Relaxed structures: R32 Ni3S2(01-12) on I4/mmm Ba3In2O6(001)

3 cells of Ni3S2(01-12) on 4 of Ba3In2O6(001), with [2-1-10] along [1-10]; the film is strained by +4.8% and −1.7% in the plane and −1.0% along its normal. The learned potential PET-MAD placed the film on the substrate, for up to three pairs of terminations. DFT then relaxed up to 6 Å on each side of the interface, with the rest of the substrate held and the rest of the film rigid, and the same atoms of each slab alone.

The interface (36 Ba, 24 In, 45 Ni, 72 O and 30 S atoms), relaxed in r2SCAN+rVV10:
207
Lattice="4.1927 4.1927 0 -8.3855 8.3855 0 0 0 57.6" pbc="T T F"
O -2.101 2.101 6.561
O 2.092 2.101 6.561
O -6.293 6.294 6.561
O -2.101 6.294 6.561
Ba 0.002 4.19 6.882
Ba -4.191 8.383 6.882
Ba 0.002 8.383 6.882
Ba -4.191 12.575 6.882
In -2.096 2.098 8.62
In 2.096 2.098 8.62
In -6.289 6.29 8.62
In -2.096 6.29 8.62
O -0.001 2.096 9.018
O -2.097 4.193 9.02
O 2.096 4.193 9.02
O -4.194 6.288 9.018
O -0.001 6.288 9.018
O -6.29 8.386 9.02
O -2.097 8.386 9.02
O -4.194 10.481 9.018
Ba -0.001 4.191 10.829
Ba 4.192 4.192 10.829
Ba -4.194 8.384 10.829
Ba -0.001 8.384 10.829
O 0 2.096 12.642
O -2.096 4.193 12.642
O 2.096 4.193 12.642
O -4.193 6.289 12.642
O 0 6.289 12.642
O -6.289 8.386 12.642
O -2.096 8.386 12.642
O -4.193 10.482 12.642
In -2.096 2.096 13.036
In 2.096 2.096 13.036
In -6.289 6.289 13.036
In -2.096 6.289 13.036
Ba 0 0 14.78
Ba -4.193 4.193 14.78
Ba 0 4.193 14.78
Ba -4.193 8.386 14.78
O -2.096 2.096 15.118
O 2.096 2.096 15.118
O -6.289 6.289 15.118
O -2.096 6.289 15.118
O 0 0 17.326
O -4.193 4.193 17.326
O 0 4.193 17.326
O -4.193 8.386 17.326
Ba -2.096 2.096 17.664
Ba 2.096 2.096 17.664
Ba -6.289 6.289 17.664
Ba -2.096 6.289 17.664
In 0 0 19.409
In -4.193 4.193 19.409
In 0 4.193 19.409
In -4.193 8.385 19.409
O 0 2.096 19.803
O -2.096 4.193 19.803
O 2.096 4.193 19.803
O -4.193 6.289 19.803
O 0 6.289 19.803
O -6.289 8.386 19.803
O -2.096 8.386 19.803
O -4.193 10.482 19.803
Ba -2.096 2.096 21.609
Ba 2.096 2.096 21.609
Ba -6.289 6.289 21.609
Ba -2.096 6.289 21.609
O 0 2.096 23.415
O -2.096 4.193 23.415
O 2.096 4.193 23.415
O -4.193 6.289 23.415
O 0 6.289 23.415
O -6.289 8.386 23.415
O -2.096 8.386 23.415
O -4.193 10.482 23.415
In 0 0 23.809
In -4.193 4.193 23.809
In 0 4.193 23.809
In -4.193 8.386 23.809
Ba -2.096 2.096 25.553
Ba 2.096 2.096 25.553
Ba -6.289 6.289 25.553
Ba -2.096 6.289 25.553
O 0 0 25.891
O -4.193 4.193 25.891
O 0 4.193 25.891
O -4.193 8.385 25.891
O -2.096 2.096 28.099
O 2.096 2.096 28.099
O -6.289 6.289 28.099
O -2.096 6.289 28.099
Ba 0 0 28.437
Ba -4.193 4.193 28.437
Ba 0 4.193 28.437
Ba -4.193 8.386 28.437
In -2.096 2.096 30.181
In 2.096 2.096 30.181
In -6.289 6.289 30.181
In -2.096 6.289 30.181
O 0 2.096 30.575
O -2.096 4.193 30.575
O 2.096 4.193 30.575
O -4.193 6.289 30.575
O 0 6.289 30.575
O -6.289 8.386 30.575
O -2.096 8.386 30.575
O -4.193 10.482 30.575
Ba -4.186 4.199 32.322
Ba 0.008 4.175 32.342
Ba -4.194 8.398 32.352
Ba -4.192 12.568 32.368
O 0.016 6.28 34.089
O -2.086 8.409 34.114
O -0.012 2.069 34.248
O -2.079 4.186 34.235
O 2.093 4.17 34.23
O -4.171 6.299 34.161
O -6.284 8.378 34.223
O -4.18 10.488 34.322
In -2.076 6.299 34.377
In -6.254 6.292 34.513
In 2.087 6.276 34.493
In -6.294 10.457 34.545
Ba 0.015 8.361 36.249
Ba 0.024 4.16 36.303
O -2.043 6.479 36.439
Ba -4.102 8.416 36.361
Ba -4.231 12.533 36.366
O 2.064 2.15 36.629
O 1.946 6.271 36.584
O -2.016 10.376 36.606
Ni -1.917 6.105 38.214
Ni -5.712 6.256 38.445
Ni 1.643 1.875 38.503
Ni 1.912 6.425 38.468
S -3.628 5.39 39.223
S -0.289 2.487 39.272
S -0.056 6.044 39.263
S -6.112 8.31 39.275
S 3.059 3.401 39.387
S -2.665 8.932 39.478
Ni 1.052 4.204 39.712
Ni -4.194 7.317 39.998
Ni -4.606 9.82 39.97
Ni -1.619 7.185 40.278
Ni 0.371 0.527 40.361
Ni -1.747 1.781 40.728
Ni -3.45 3.715 40.679
Ni -6.632 6.7 40.742
Ni 2.643 3.125 41.538
Ni -0.133 5.673 41.522
Ni -2.967 8.637 41.66
S -1.78 4.209 42.154
S 1.078 1.478 42.295
S -4.564 7.051 42.251
S -0.997 7.688 42.298
S -3.881 10.531 42.347
S 1.707 4.936 42.437
Ni -0.898 2.29 42.929
Ni -3.713 5.058 42.9
Ni -6.515 7.888 42.919
Ni 1.347 3.156 43.679
Ni -1.448 5.952 43.679
Ni -4.243 8.747 43.679
Ni 0.471 0.865 44.408
Ni -2.324 3.66 44.408
Ni -5.119 6.455 44.408
S -0.381 2.813 45.089
S 3.075 3.546 45.096
S -3.176 5.608 45.089
S 0.28 6.341 45.096
S -5.971 8.404 45.089
S -2.516 9.136 45.096
Ni 1.134 4.402 45.779
Ni -1.661 7.197 45.779
Ni -4.456 9.993 45.779
Ni -0.798 1.11 46.52
Ni -3.593 3.905 46.52
Ni -6.388 6.7 46.52
Ni 2.529 2.991 47.225
Ni -0.267 5.786 47.225
Ni -3.062 8.581 47.225
S 0.886 1.528 47.932
S -1.909 4.323 47.932
S 1.668 4.942 47.894
S -4.705 7.118 47.932
S -1.128 7.737 47.894
S -3.923 10.532 47.894
Ni -1.069 2.407 48.644
Ni -3.865 5.202 48.644
Ni -6.66 7.997 48.644
Ni 1.286 3.205 49.32
Ni -1.51 6 49.32
Ni -4.305 8.796 49.32
Ni 0.267 1.013 50.172
Ni -2.529 3.808 50.172
Ni -5.324 6.604 50.172
S -0.5 3.038 50.689
S -3.295 5.833 50.689
S -6.09 8.628 50.689
S 2.753 3.956 50.892
S -0.042 6.751 50.892
S -2.837 9.546 50.892
Ni 0.728 4.793 51.053
Ni -2.067 7.588 51.053
Ni -4.862 10.383 51.053

The strained slab of R32 Ni3S2(01-12) alone (45 Ni and 30 S atoms), relaxed in r2SCAN+rVV10:
75
Lattice="4.1927 4.1927 0 -8.3855 8.3855 0 0 0 25.6" pbc="T T F"
Ni -2.717 3.539 6.606
S -2.761 5.817 6.594
S -5.741 8.541 6.831
S -0.531 2.786 7.307
S 2.936 3.507 7.255
Ni -4.603 5.171 7.329
S -2.495 9.138 7.334
Ni 1.475 1.908 7.55
S 0.359 6.247 7.508
Ni -4.011 7.502 7.53
Ni -7.608 7.978 7.496
Ni -1.234 4.773 7.79
Ni -1.539 7.204 7.937
Ni -4.417 9.941 7.973
Ni 1.153 4.329 8.125
Ni -0.735 1.062 8.809
Ni -6.186 6.512 8.823
Ni -3.496 3.752 8.943
Ni 2.623 2.935 9.59
Ni -2.99 8.494 9.587
Ni -0.148 5.727 9.706
S 1.014 1.43 10.231
S -4.556 7.01 10.235
S -3.803 10.47 10.231
S -1.778 4.234 10.251
S 1.806 4.881 10.291
S -1.039 7.697 10.306
Ni -6.523 7.856 10.91
Ni -0.931 2.274 10.952
Ni -3.735 5.088 10.957
Ni 1.34 3.163 11.678
Ni -1.455 5.958 11.678
Ni -4.25 8.754 11.678
Ni 0.464 0.872 12.408
Ni -2.331 3.667 12.408
Ni -5.126 6.462 12.408
S -0.388 2.82 13.088
S 3.068 3.553 13.095
S -3.183 5.615 13.088
S 0.273 6.348 13.095
S -5.978 8.41 13.088
S -2.522 9.143 13.095
Ni 1.128 4.409 13.778
Ni -1.667 7.204 13.778
Ni -4.462 9.999 13.778
Ni -0.804 1.117 14.519
Ni -3.6 3.912 14.519
Ni -6.395 6.707 14.519
Ni 2.522 2.997 15.224
Ni -0.273 5.793 15.224
Ni -3.068 8.588 15.224
S 0.879 1.535 15.931
S -1.916 4.33 15.931
S 1.661 4.949 15.894
S -4.711 7.125 15.931
S -1.134 7.744 15.894
S -3.929 10.539 15.894
Ni -1.076 2.414 16.644
Ni -3.871 5.209 16.644
Ni -6.666 8.004 16.644
Ni 1.279 3.212 17.319
Ni -1.516 6.007 17.319
Ni -4.311 8.802 17.319
Ni 0.26 1.02 18.172
Ni -2.535 3.815 18.172
Ni -5.33 6.61 18.172
S -0.506 3.045 18.688
S -3.301 5.84 18.688
S -6.096 8.635 18.688
S 2.746 3.963 18.891
S -0.049 6.758 18.891
S -2.844 9.553 18.891
Ni 0.722 4.799 19.053
Ni -2.073 7.594 19.053
Ni -4.868 10.39 19.053

The interface (36 Ba, 24 In, 45 Ni, 72 O and 30 S atoms), relaxed in r2SCAN+rVV10:
207
Lattice="4.1927 4.1927 0 -8.3855 8.3855 0 0 0 57.6" pbc="T T F"
O -2.101 2.101 6.592
O 2.092 2.101 6.592
O -6.293 6.294 6.592
O -2.101 6.294 6.592
Ba 0.002 4.19 6.913
Ba -4.191 8.383 6.913
Ba 0.002 8.383 6.913
Ba -4.191 12.575 6.913
In -2.096 2.098 8.651
In 2.096 2.098 8.651
In -6.289 6.29 8.651
In -2.096 6.29 8.651
O -0.001 2.096 9.049
O -4.194 6.288 9.049
O -0.001 6.288 9.049
O -4.194 10.481 9.049
O -2.097 4.193 9.051
O 2.096 4.193 9.051
O -6.29 8.386 9.051
O -2.097 8.386 9.051
Ba -0.001 4.191 10.86
Ba 4.192 4.192 10.86
Ba -4.194 8.384 10.86
Ba -0.001 8.384 10.86
O 0 2.096 12.673
O -2.096 4.193 12.673
O 2.096 4.193 12.673
O -4.193 6.289 12.673
O 0 6.289 12.673
O -6.289 8.386 12.673
O -2.096 8.386 12.673
O -4.193 10.482 12.673
In -2.096 2.096 13.067
In 2.096 2.096 13.067
In -6.289 6.289 13.067
In -2.096 6.289 13.067
Ba 0 0 14.812
Ba -4.193 4.193 14.812
Ba 0 4.193 14.812
Ba -4.193 8.386 14.812
O -2.096 2.096 15.149
O 2.096 2.096 15.149
O -6.289 6.289 15.149
O -2.096 6.289 15.149
O 0 0 17.357
O -4.193 4.193 17.357
O 0 4.193 17.357
O -4.193 8.386 17.357
Ba -2.096 2.096 17.695
Ba 2.096 2.096 17.695
Ba -6.289 6.289 17.695
Ba -2.096 6.289 17.695
In 0 0 19.439
In -4.193 4.193 19.439
In 0 4.193 19.439
In -4.193 8.385 19.439
O 0 2.096 19.834
O -2.096 4.193 19.834
O 2.096 4.193 19.834
O -4.193 6.289 19.834
O 0 6.289 19.834
O -6.289 8.386 19.834
O -2.096 8.386 19.834
O -4.193 10.482 19.834
Ba -2.096 2.096 21.64
Ba 2.096 2.096 21.64
Ba -6.289 6.289 21.64
Ba -2.096 6.289 21.64
O 0 2.096 23.446
O -2.096 4.193 23.446
O 2.096 4.193 23.446
O -4.193 6.289 23.446
O 0 6.289 23.446
O -6.289 8.386 23.446
O -2.096 8.386 23.446
O -4.193 10.482 23.446
In 0 0 23.84
In -4.193 4.193 23.84
In 0 4.193 23.84
In -4.193 8.386 23.84
Ba -2.096 2.096 25.584
Ba 2.096 2.096 25.584
Ba -6.289 6.289 25.584
Ba -2.096 6.289 25.584
O 0 0 25.922
O -4.193 4.193 25.922
O 0 4.193 25.922
O -4.193 8.385 25.922
O -2.096 2.096 28.13
O 2.096 2.096 28.13
O -6.289 6.289 28.13
O -2.096 6.289 28.13
Ba 0 0 28.468
Ba -4.193 4.193 28.468
Ba 0 4.193 28.468
Ba -4.193 8.386 28.468
In -2.096 2.096 30.212
In 2.096 2.096 30.212
In -6.289 6.289 30.212
In -2.096 6.289 30.212
O 0 2.096 30.606
O -2.096 4.193 30.606
O 2.096 4.193 30.606
O -4.193 6.289 30.606
O 0 6.289 30.606
O -6.289 8.386 30.606
O -2.096 8.386 30.606
O -4.193 10.482 30.606
Ba -4.175 4.188 32.424
Ba -0.018 4.193 32.425
Ba 4.157 4.191 32.397
Ba -4.17 8.384 32.383
O -6.29 8.38 34.025
O -0.092 2.102 34.166
O 2.03 4.167 34.169
O -4.117 6.282 34.178
O 0 6.292 34.247
O -2.045 8.405 34.167
O -4.206 10.472 34.247
In 2.053 2.07 34.493
In -6.276 6.309 34.486
O -2.101 4.189 34.712
In 2.063 6.24 34.718
In -2.062 6.325 34.689
Ba -4.334 8.462 36.343
O 1.914 1.942 36.527
Ba 0.154 3.959 36.468
Ba -4.34 4.433 36.451
O -6.133 6.443 36.522
Ba -4.076 12.452 36.454
O -2.199 6.728 36.74
O 2.169 5.802 36.771
Ni -2.129 7.014 38.604
Ni 1.931 5.806 38.677
S -2.755 9.067 39.213
S 2.733 3.687 39.337
S -0.108 6.428 39.305
S -0.882 3.108 39.441
S -3.789 5.833 39.407
S -6.386 8.754 39.402
Ni -4.569 10.109 39.35
Ni -5.78 6.633 39.939
Ni -0.092 1.092 39.964
Ni -2.936 3.86 39.965
Ni -3.419 7.556 40.737
Ni 2.042 2.082 40.83
Ni -0.687 4.84 40.76
Ni -7.14 8.066 41.445
Ni -1.561 2.473 41.473
Ni -4.344 5.28 41.503
S 0.37 1.635 42.206
S -2.409 4.434 42.185
S 1.019 5.166 42.197
S -5.21 7.216 42.161
S -1.753 7.974 42.202
S -4.571 10.761 42.201
Ni -3.736 8.81 42.849
Ni 1.854 3.243 42.91
Ni -0.925 6.038 42.878
Ni 1.373 6.911 43.58
Ni -1.437 9.704 43.596
Ni -4.211 12.492 43.583
Ni 0.48 4.63 44.329
Ni -2.315 7.425 44.329
Ni -5.111 10.22 44.329
S -1.109 3.118 45.017
S 2.423 3.783 45.01
S -3.904 5.913 45.017
S -0.372 6.578 45.01
S -6.699 8.708 45.017
S -3.168 9.373 45.01
Ni -0.254 1.179 45.7
Ni -3.05 3.974 45.7
Ni -5.845 6.769 45.7
Ni 2.027 2.057 46.429
Ni -0.768 4.852 46.429
Ni -3.563 7.647 46.429
Ni -1.66 2.578 47.164
Ni -4.455 5.373 47.164
Ni -7.251 8.168 47.164
S 0.283 1.738 47.818
S -2.512 4.533 47.818
S 0.952 5.297 47.826
S -5.307 7.328 47.818
S -1.843 8.092 47.826
S -4.638 10.887 47.826
Ni 1.822 3.347 48.52
Ni -0.973 6.142 48.52
Ni -3.768 8.937 48.52
Ni 4.075 4.293 49.316
Ni 1.28 7.088 49.316
Ni -1.515 9.883 49.316
Ni 0.457 4.751 49.997
Ni -2.338 7.546 49.997
Ni -5.133 10.342 49.997
S 2.317 3.702 50.731
S -0.478 6.497 50.731
S -3.273 9.292 50.731
Ni 0.597 2.471 50.754
S -1.274 3.438 50.822
Ni -2.198 5.266 50.754
S -4.069 6.233 50.822
Ni -4.993 8.061 50.754
S -6.864 9.029 50.822
Ni 2.611 5.654 50.998
Ni -0.184 8.449 50.998
Ni -2.979 11.244 50.998

The strained slab of R32 Ni3S2(01-12) alone (45 Ni and 30 S atoms), relaxed in r2SCAN+rVV10:
75
Lattice="4.1927 4.1927 0 -8.3855 8.3855 0 0 0 25.6" pbc="T T F"
Ni -2.154 7.193 6.796
Ni -4.857 10.045 6.861
S -0.226 6.495 7.084
S -2.943 9.195 7.111
S -1.02 3.011 7.219
S 2.695 3.637 7.156
S -3.821 5.857 7.221
S -6.528 8.667 7.235
Ni 1.635 5.541 7.405
Ni -0.138 1.047 7.808
Ni -2.998 3.857 7.779
Ni -5.793 6.628 7.829
Ni -0.667 4.801 8.523
Ni -3.546 7.599 8.661
Ni -6.336 10.423 8.666
Ni -4.355 5.272 9.336
Ni -7.151 8.093 9.334
Ni -1.524 2.522 9.371
S -2.393 4.454 10.017
S 1.027 5.195 10.032
S -5.235 7.237 10.043
S 0.392 1.668 10.073
S -1.782 7.987 10.053
S -4.569 10.789 10.058
Ni 1.859 3.26 10.745
Ni -0.929 6.037 10.701
Ni -3.742 8.843 10.733
Ni 1.363 6.927 11.442
Ni -1.429 9.714 11.444
Ni -4.221 12.519 11.446
Ni 0.474 4.647 12.182
Ni -2.321 7.442 12.182
Ni -5.117 10.237 12.182
S -1.115 3.136 12.87
S 2.417 3.8 12.863
S -3.91 5.931 12.87
S -0.378 6.595 12.863
S -6.705 8.726 12.87
S -3.173 9.391 12.863
Ni -0.26 1.197 13.553
Ni -3.055 3.992 13.553
Ni -5.85 6.787 13.553
Ni 2.021 2.074 14.283
Ni -0.774 4.87 14.283
Ni -3.569 7.665 14.283
Ni -1.666 2.595 15.017
Ni -4.461 5.391 15.017
Ni -7.256 8.186 15.017
S 0.277 1.756 15.671
S -2.518 4.551 15.671
S 0.946 5.314 15.68
S -5.313 7.346 15.671
S -1.849 8.11 15.68
S -4.644 10.905 15.68
Ni 1.816 3.364 16.373
Ni -0.979 6.159 16.373
Ni -3.774 8.955 16.373
Ni 4.07 4.311 17.17
Ni 1.274 7.106 17.17
Ni -1.521 9.901 17.17
Ni 0.451 4.769 17.85
Ni -2.344 7.564 17.85
Ni -5.139 10.359 17.85
Ni 0.591 2.488 18.607
S 2.311 3.719 18.584
Ni -2.204 5.284 18.607
S -0.484 6.514 18.584
Ni -4.999 8.079 18.607
S -3.279 9.31 18.584
S -1.28 3.456 18.675
S -4.075 6.251 18.675
S -6.87 9.046 18.675
Ni 2.606 5.671 18.852
Ni -0.19 8.466 18.852
Ni -2.985 11.262 18.852

The interface (36 Ba, 24 In, 45 Ni, 72 O and 30 S atoms), relaxed in r2SCAN+rVV10:
207
Lattice="4.1927 4.1927 0 -8.3855 8.3855 0 0 0 60.48" pbc="T T F"
O -2.101 2.101 6.914
O 2.092 2.101 6.914
O -6.293 6.294 6.914
O -2.101 6.294 6.914
Ba 0.002 4.19 7.236
Ba -4.191 8.383 7.236
Ba 0.002 8.383 7.236
Ba -4.191 12.575 7.236
In -2.096 2.098 8.974
In 2.096 2.098 8.974
In -6.289 6.29 8.974
In -2.096 6.29 8.974
O -0.001 2.096 9.371
O -2.097 4.193 9.374
O 2.096 4.193 9.374
O -4.194 6.288 9.371
O -0.001 6.288 9.371
O -6.29 8.386 9.374
O -2.097 8.386 9.374
O -4.194 10.481 9.371
Ba -0.001 4.191 11.182
Ba 4.192 4.192 11.182
Ba -4.194 8.384 11.182
Ba -0.001 8.384 11.182
O 0 2.096 12.996
O -2.096 4.193 12.996
O 2.096 4.193 12.996
O -4.193 6.289 12.996
O 0 6.289 12.996
O -6.289 8.386 12.996
O -2.096 8.386 12.996
O -4.193 10.482 12.996
In -2.096 2.096 13.39
In 2.096 2.096 13.39
In -6.289 6.289 13.39
In -2.096 6.289 13.39
Ba 0 0 15.134
Ba -4.193 4.193 15.134
Ba 0 4.193 15.134
Ba -4.193 8.386 15.134
O -2.096 2.096 15.472
O 2.096 2.096 15.472
O -6.289 6.289 15.472
O -2.096 6.289 15.472
O 0 0 17.68
O -4.193 4.193 17.68
O 0 4.193 17.68
O -4.193 8.386 17.68
Ba -2.096 2.096 18.018
Ba 2.096 2.096 18.018
Ba -6.289 6.289 18.018
Ba -2.096 6.289 18.018
In 0 0 19.762
In -4.193 4.193 19.762
In 0 4.193 19.762
In -4.193 8.385 19.762
O 0 2.096 20.156
O -2.096 4.193 20.156
O 2.096 4.193 20.156
O -4.193 6.289 20.156
O 0 6.289 20.156
O -6.289 8.386 20.156
O -2.096 8.386 20.156
O -4.193 10.482 20.156
Ba -2.096 2.096 21.962
Ba 2.096 2.096 21.962
Ba -6.289 6.289 21.962
Ba -2.096 6.289 21.962
O 0 2.096 23.768
O -2.096 4.193 23.768
O 2.096 4.193 23.768
O -4.193 6.289 23.768
O 0 6.289 23.768
O -6.289 8.386 23.768
O -2.096 8.386 23.768
O -4.193 10.482 23.768
In 0 0 24.163
In -4.193 4.193 24.163
In 0 4.193 24.163
In -4.193 8.386 24.163
Ba -2.096 2.096 25.907
Ba 2.096 2.096 25.907
Ba -6.289 6.289 25.907
Ba -2.096 6.289 25.907
O 0 0 26.245
O -4.193 4.193 26.245
O 0 4.193 26.245
O -4.193 8.385 26.245
O -2.096 2.096 28.453
O 2.096 2.096 28.453
O -6.289 6.289 28.453
O -2.096 6.289 28.453
Ba 0 0 28.79
Ba -4.193 4.193 28.79
Ba 0 4.193 28.79
Ba -4.193 8.386 28.79
In -2.096 2.096 30.535
In 2.096 2.096 30.535
In -6.289 6.289 30.535
In -2.096 6.289 30.535
O 0 2.096 30.929
O -2.096 4.193 30.929
O 2.096 4.193 30.929
O -4.193 6.289 30.929
O 0 6.289 30.929
O -6.289 8.386 30.929
O -2.096 8.386 30.929
O -4.193 10.482 30.929
Ba -4.202 4.202 32.728
Ba 0.008 4.187 32.722
Ba -8.375 8.382 32.763
Ba -4.198 8.405 32.758
O 0.006 2.094 34.495
O -2.098 4.194 34.486
O -4.189 6.307 34.456
O 2.103 4.193 34.563
O -0.004 6.289 34.555
O -6.281 8.412 34.614
O -2.103 8.402 34.588
O -4.19 10.502 34.727
In -2.096 6.293 34.894
In 2.09 6.294 34.897
In 2.092 2.116 35.025
In -6.277 6.306 35.004
Ba -0.084 4.164 36.65
Ba -4.137 4.252 36.694
Ba -4.15 8.252 36.731
Ba -0.042 0.159 36.757
O -1.946 2.182 36.95
O -2.224 6.18 36.953
O -5.942 6.314 37.027
O 1.787 2.172 37.083
S 1.264 5.115 39.494
S -1.612 7.861 39.508
S -4.323 10.637 39.477
Ni 2.223 3.247 39.994
Ni -0.568 6.088 40.095
Ni -3.366 8.872 40.16
Ni 1.625 6.597 41.001
Ni -1.163 9.368 41
Ni -3.977 12.142 40.975
Ni 0.593 4.366 41.511
Ni -5.016 9.957 41.537
Ni -2.19 7.173 41.571
S -0.912 2.888 42.221
S 2.537 3.538 42.204
S -3.71 5.681 42.23
S -6.519 8.47 42.211
S -0.239 6.335 42.264
S -3.046 9.142 42.301
Ni -0.119 0.939 42.916
Ni -2.909 3.739 42.944
Ni -5.706 6.537 42.945
Ni -0.615 4.623 43.643
Ni -6.218 10.226 43.639
Ni -3.421 7.422 43.66
Ni -1.487 2.347 44.38
Ni -4.285 5.146 44.387
Ni -7.083 7.943 44.38
S 0.457 1.515 45.062
S -2.337 4.31 45.072
S 1.097 5.054 45.058
S -5.139 7.109 45.077
S -1.698 7.849 45.058
S -4.493 10.645 45.058
Ni 1.952 3.115 45.74
Ni -0.843 5.91 45.74
Ni -3.639 8.706 45.74
Ni 1.438 6.788 46.47
Ni -1.357 9.583 46.47
Ni -4.152 12.379 46.47
Ni 0.562 4.497 47.199
Ni -2.233 7.292 47.199
Ni -5.028 10.087 47.199
S -1.027 2.985 47.887
S 2.505 3.65 47.88
S -3.822 5.78 47.887
S -0.29 6.445 47.88
S -6.617 8.575 47.887
S -3.085 9.24 47.88
Ni -0.187 1.061 48.581
Ni -2.982 3.856 48.581
Ni -5.777 6.651 48.581
Ni -0.699 4.714 49.301
Ni -3.494 7.509 49.301
Ni -6.29 10.304 49.301
Ni -1.596 2.437 50.035
Ni -4.391 5.232 50.035
Ni -7.186 8.027 50.035
S 0.357 1.639 50.707
S -2.438 4.434 50.707
S 1.007 5.121 50.686
S -5.233 7.229 50.707
S -1.788 7.916 50.686
S -4.583 10.711 50.686
Ni 1.805 3.12 51.41
Ni -0.99 5.915 51.41
Ni -3.785 8.71 51.41
Ni 3.943 4.235 51.93
Ni 1.147 7.03 51.93
Ni -1.648 9.825 51.93
Ni 0.789 4.801 52.814
Ni -2.006 7.596 52.814
Ni -4.801 10.391 52.814
S 2.51 3.731 53.495
S -0.285 6.526 53.495
S -3.08 9.321 53.495

The strained slab of R32 Ni3S2(01-12) alone (45 Ni and 30 S atoms), relaxed in r2SCAN+rVV10:
75
Lattice="4.1927 4.1927 0 -8.3855 8.3855 0 0 0 28" pbc="T T F"
S 1.201 5.11 7.009
S -1.594 7.905 7.009
S -4.389 10.7 7.009
Ni 2.226 3.346 7.64
Ni -0.57 6.141 7.64
Ni -3.365 8.936 7.64
Ni 1.631 6.597 8.521
Ni -1.164 9.392 8.521
Ni -3.959 12.187 8.521
Ni 0.584 4.419 9.076
Ni -2.211 7.214 9.076
Ni -5.006 10.009 9.076
S -0.92 2.924 9.752
S 2.54 3.585 9.798
S -3.715 5.719 9.752
S -0.255 6.38 9.798
S -6.51 8.514 9.752
S -3.05 9.175 9.798
Ni -0.12 0.976 10.462
Ni -2.915 3.771 10.462
Ni -5.71 6.567 10.462
Ni -0.632 4.665 11.178
Ni -3.427 7.461 11.178
Ni -6.223 10.256 11.178
Ni -1.497 2.385 11.91
Ni -4.292 5.18 11.91
Ni -7.087 7.975 11.91
S 0.448 1.552 12.599
S -2.347 4.347 12.599
S 1.086 5.093 12.588
S -5.142 7.142 12.599
S -1.709 7.888 12.588
S -4.504 10.684 12.588
Ni 1.941 3.154 13.271
Ni -0.854 5.949 13.271
Ni -3.649 8.745 13.271
Ni 1.427 6.827 14
Ni -1.368 9.622 14
Ni -4.163 12.418 14
Ni 0.552 4.535 14.729
Ni -2.244 7.331 14.729
Ni -5.039 10.126 14.729
S -1.037 3.024 15.417
S 2.495 3.689 15.41
S -3.833 5.819 15.417
S -0.301 6.484 15.41
S -6.628 8.614 15.417
S -3.096 9.279 15.41
Ni -0.198 1.1 16.112
Ni -2.993 3.895 16.112
Ni -5.788 6.69 16.112
Ni -0.71 4.753 16.831
Ni -3.505 7.548 16.831
Ni -6.3 10.343 16.831
Ni -1.606 2.476 17.565
Ni -4.402 5.271 17.565
Ni -7.197 8.066 17.565
S 0.346 1.678 18.238
S -2.449 4.473 18.238
S 0.997 5.16 18.216
S -5.244 7.268 18.238
S -1.799 7.955 18.216
S -4.594 10.75 18.216
Ni 1.794 3.159 18.94
Ni -1.001 5.954 18.94
Ni -3.796 8.749 18.94
Ni 3.932 4.274 19.46
Ni 1.137 7.069 19.46
Ni -1.658 9.864 19.46
Ni 0.778 4.84 20.344
Ni -2.017 7.635 20.344
Ni -4.812 10.43 20.344
S 2.499 3.77 21.025
S -0.296 6.565 21.025
S -3.091 9.36 21.025
